Relaxed structures: F-43m YNiSb(110) on Cc Cu2GeSe3(010)

3 cells of YNiSb(110) on 2 of Cu2GeSe3(010), with [1-1-2] along [101]; the film is strained by +1.8% and +0.9% in the plane and −0.7% along its normal. The learned potential PET-MAD placed the film on the substrate, for up to three pairs of terminations. DFT then relaxed up to 6 Å on each side of the interface, with the rest of the substrate held and the rest of the film rigid, and the same atoms of each slab alone.

The interface (32 Cu, 16 Ge, 30 Ni, 30 Sb, 48 Se and 30 Y atoms), relaxed in r2SCAN+rVV10:
186
Lattice="-4.5255 6.4211 0 -8.9833 -6.4211 0 0 0 57.6" pbc="T T F"
Se -9.167 0.842 6.823
Se -2.412 0.841 6.823
Se -6.918 -2.438 6.918
Se -4.689 3.983 6.918
Ge -4.931 -3.416 7.588
Ge -2.702 3.005 7.588
Cu -7.264 -0.235 7.715
Cu -0.509 -0.234 7.715
Cu -10.108 0.118 8.917
Cu -3.354 0.118 8.917
Cu -7.948 -3.128 8.994
Se -10.214 -2.309 9.026
Se -3.46 -2.309 9.026
Cu -5.719 3.293 8.994
Se -7.903 -5.548 9.062
Se -5.674 0.874 9.062
Cu -4.514 -3.216 10.989
Se -6.797 -2.346 10.987
Ge -6.862 0.155 10.963
Ge -0.108 0.155 10.963
Se -9.137 0.816 11.003
Se -2.382 0.816 11.003
Cu -2.285 3.204 10.989
Se -4.568 4.075 10.987
Se -7.89 -5.561 12.992
Ge -7.999 -3.069 13.017
Se -10.265 -2.385 12.991
Se -3.511 -2.385 12.991
Cu -10.145 0 13
Cu -3.391 0 13
Se -5.661 0.86 12.992
Ge -5.77 3.352 13.017
Se -6.814 -2.346 14.934
Cu -6.842 0.034 14.906
Cu -0.087 0.034 14.906
Se -9.077 0.865 14.946
Se -2.323 0.865 14.946
Se -4.586 4.075 14.934
Cu -4.579 -3.177 14.974
Cu -2.35 3.244 14.974
Se -8.003 -5.595 16.89
Cu -7.882 -3.21 16.88
Se -10.152 -2.351 16.888
Se -3.398 -2.351 16.888
Ge -10.262 0.141 16.864
Ge -3.507 0.141 16.864
Se -5.774 0.826 16.89
Cu -5.654 3.211 16.88
Ge -4.622 -3.069 18.908
Se -6.888 -2.385 18.882
Cu -6.768 0 18.892
Cu -0.014 0 18.892
Se -9.038 0.86 18.884
Se -2.284 0.86 18.884
Ge -2.393 3.352 18.908
Se -4.659 4.036 18.882
Se -7.929 -5.556 20.838
Se -10.192 -2.346 20.825
Se -3.437 -2.346 20.825
Cu -10.219 0.034 20.798
Cu -3.464 0.034 20.798
Se -5.7 0.865 20.838
Cu -7.956 -3.177 20.865
Cu -5.727 3.244 20.865
Cu -4.505 -3.21 22.772
Se -6.775 -2.351 22.78
Ge -6.884 0.141 22.755
Ge -0.13 0.141 22.755
Se -9.151 0.826 22.781
Se -2.397 0.826 22.781
Cu -2.276 3.211 22.772
Se -4.546 4.07 22.78
Cu -3.508 -0.081 24.629
Se -7.933 -5.64 24.715
Ge -7.972 -3.091 24.827
Se -10.246 -2.423 24.827
Se -3.506 -2.408 24.811
Cu -10.193 -0.04 24.759
Se -5.713 0.825 24.823
Ge -5.742 3.324 24.854
Cu -5 6.024 26.388
Se -9.13 1.036 26.611
Se -6.851 -2.281 26.784
Cu -6.983 0.1 26.757
Se -2.528 0.735 26.754
Se -4.454 3.781 26.819
Cu -4.532 -3.023 26.905
Cu -10.912 -3.314 27.016
Se -8.054 -5.519 27.89
Cu -8.47 -3.138 28.393
Ge -10.234 0.774 28.692
Se -7.617 3.977 28.731
Se -10.438 -1.714 28.815
Ge -1.391 1.385 28.763
Se -5.847 0.256 28.884
Cu -5.415 2.851 28.883
Y -8.12 -0.535 30.463
Y -3.618 -0.321 30.515
Y -12.581 -0.333 30.572
Sb -8.024 -3.613 30.945
Ni -10.281 1.378 30.877
Ni -5.896 1.498 30.921
Sb -3.678 2.848 30.931
Ni -1.441 1.396 30.951
Sb -8.156 2.739 31.003
Ni -3.638 -1.79 32.916
Sb -10.334 -0.207 32.92
Sb -5.879 -0.174 32.939
Sb -1.375 -0.205 32.936
Ni -3.62 4.625 32.94
Ni -8.089 -1.782 32.954
Y -10.353 -3.366 33.052
Y -5.866 -3.365 33.073
Y -5.882 3.085 33.084
Sb -8.11 -3.412 35.233
Y -12.615 -0.202 35.168
Y -8.126 -0.202 35.185
Y -3.615 -0.201 35.175
Ni -10.375 1.381 35.223
Ni -5.869 1.374 35.21
Ni -1.366 1.382 35.215
Sb -8.141 3.008 35.23
Sb -3.623 3.007 35.229
Y -10.361 -3.409 37.412
Y -5.859 -3.408 37.412
Ni -8.113 -1.814 37.412
Ni -3.61 -1.814 37.412
Sb -10.371 -0.204 37.413
Sb -5.868 -0.204 37.413
Sb -1.366 -0.204 37.413
Y -5.881 3.013 37.412
Ni -3.633 4.607 37.412
Sb -8.109 -3.415 39.63
Y -12.624 -0.198 39.63
Y -8.121 -0.198 39.63
Y -3.618 -0.198 39.63
Ni -10.376 1.397 39.63
Ni -5.873 1.397 39.63
Ni -1.37 1.397 39.63
Sb -8.131 3.006 39.63
Sb -3.628 3.006 39.63
Y -10.361 -3.409 41.847
Y -5.859 -3.408 41.847
Ni -8.113 -1.814 41.847
Ni -3.61 -1.814 41.847
Sb -10.371 -0.204 41.847
Sb -5.868 -0.204 41.847
Sb -1.366 -0.204 41.847
Y -5.881 3.013 41.847
Ni -3.633 4.607 41.847
Sb -8.109 -3.415 44.064
Y -12.624 -0.198 44.064
Y -8.121 -0.198 44.064
Y -3.618 -0.198 44.064
Ni -10.376 1.397 44.064
Ni -5.873 1.397 44.064
Ni -1.37 1.397 44.064
Sb -8.131 3.006 44.064
Sb -3.628 3.006 44.064
Y -10.361 -3.409 46.281
Y -5.859 -3.408 46.281
Ni -8.113 -1.814 46.281
Ni -3.61 -1.814 46.281
Sb -10.371 -0.204 46.281
Sb -5.868 -0.204 46.281
Sb -1.366 -0.204 46.281
Y -5.881 3.013 46.281
Ni -3.633 4.607 46.281
Sb -8.107 -3.426 48.515
Y -12.625 -0.188 48.493
Y -8.122 -0.188 48.493
Y -3.619 -0.188 48.493
Ni -10.376 1.421 48.502
Ni -5.873 1.421 48.502
Ni -1.37 1.421 48.502
Sb -8.129 2.995 48.515
Sb -3.626 2.995 48.515
Ni -8.111 -1.75 50.525
Ni -3.608 -1.75 50.525
Ni -3.63 4.671 50.525
Y -10.36 -3.443 50.714
Y -5.857 -3.443 50.714
Y -5.88 2.978 50.714
Sb -10.37 -0.276 50.78
Sb -5.867 -0.276 50.78
Sb -1.364 -0.276 50.78

The strained slab of F-43m YNiSb(110) alone (30 Ni, 30 Sb and 30 Y atoms), relaxed in r2SCAN+rVV10:
90
Lattice="-4.5255 6.4211 0 -8.9833 -6.4211 0 0 0 33.6" pbc="T T F"
Sb -8.12 -3.527 6.776
Sb -8.143 2.894 6.776
Sb -3.64 2.894 6.776
Y -12.638 -0.277 6.851
Y -8.135 -0.277 6.851
Y -3.632 -0.277 6.851
Ni -10.389 1.363 7.053
Ni -5.886 1.363 7.053
Ni -1.384 1.363 7.053
Y -10.374 -3.455 9.043
Y -5.871 -3.455 9.043
Ni -8.124 -1.803 9.041
Ni -3.621 -1.803 9.041
Sb -10.386 -0.28 9.026
Sb -5.882 -0.28 9.026
Sb -1.38 -0.28 9.026
Y -5.894 2.966 9.043
Ni -3.643 4.618 9.041
Sb -8.122 -3.465 11.259
Y -12.636 -0.245 11.251
Y -8.133 -0.245 11.251
Y -3.63 -0.245 11.251
Ni -10.385 1.328 11.266
Ni -5.882 1.328 11.266
Ni -1.379 1.328 11.266
Sb -8.145 2.956 11.259
Sb -3.642 2.956 11.259
Y -10.373 -3.468 13.464
Y -5.87 -3.468 13.464
Ni -8.125 -1.873 13.464
Ni -3.622 -1.873 13.464
Sb -10.383 -0.264 13.464
Sb -5.88 -0.264 13.464
Sb -1.377 -0.264 13.464
Y -5.893 2.953 13.464
Ni -3.645 4.548 13.464
Sb -8.12 -3.474 15.681
Y -12.636 -0.257 15.681
Y -8.133 -0.257 15.681
Y -3.63 -0.257 15.681
Ni -10.388 1.337 15.681
Ni -5.885 1.337 15.681
Ni -1.382 1.337 15.681
Sb -8.143 2.947 15.681
Sb -3.64 2.947 15.681
Y -10.373 -3.468 17.898
Y -5.87 -3.468 17.898
Ni -8.125 -1.873 17.898
Ni -3.622 -1.873 17.898
Sb -10.383 -0.264 17.898
Sb -5.88 -0.264 17.898
Sb -1.377 -0.264 17.898
Y -5.893 2.953 17.898
Ni -3.645 4.548 17.898
Sb -8.12 -3.474 20.115
Y -12.636 -0.257 20.115
Y -8.133 -0.257 20.115
Y -3.63 -0.257 20.115
Ni -10.388 1.337 20.115
Ni -5.885 1.337 20.115
Ni -1.382 1.337 20.115
Sb -8.143 2.947 20.115
Sb -3.64 2.947 20.115
Y -10.373 -3.468 22.332
Y -5.87 -3.468 22.332
Ni -8.125 -1.873 22.332
Ni -3.622 -1.873 22.332
Sb -10.383 -0.264 22.332
Sb -5.88 -0.264 22.332
Sb -1.377 -0.264 22.332
Y -5.893 2.953 22.332
Ni -3.645 4.548 22.332
Y -12.637 -0.247 24.544
Y -8.134 -0.247 24.544
Y -3.631 -0.247 24.544
Sb -8.118 -3.485 24.566
Ni -10.387 1.362 24.554
Ni -5.884 1.362 24.554
Ni -1.381 1.362 24.554
Sb -8.141 2.936 24.566
Sb -3.638 2.936 24.566
Ni -8.123 -1.81 26.577
Ni -3.62 -1.81 26.577
Ni -3.642 4.611 26.577
Y -10.372 -3.503 26.765
Y -5.869 -3.503 26.765
Sb -10.382 -0.336 26.831
Sb -5.879 -0.336 26.831
Sb -1.376 -0.336 26.831
Y -5.891 2.918 26.765
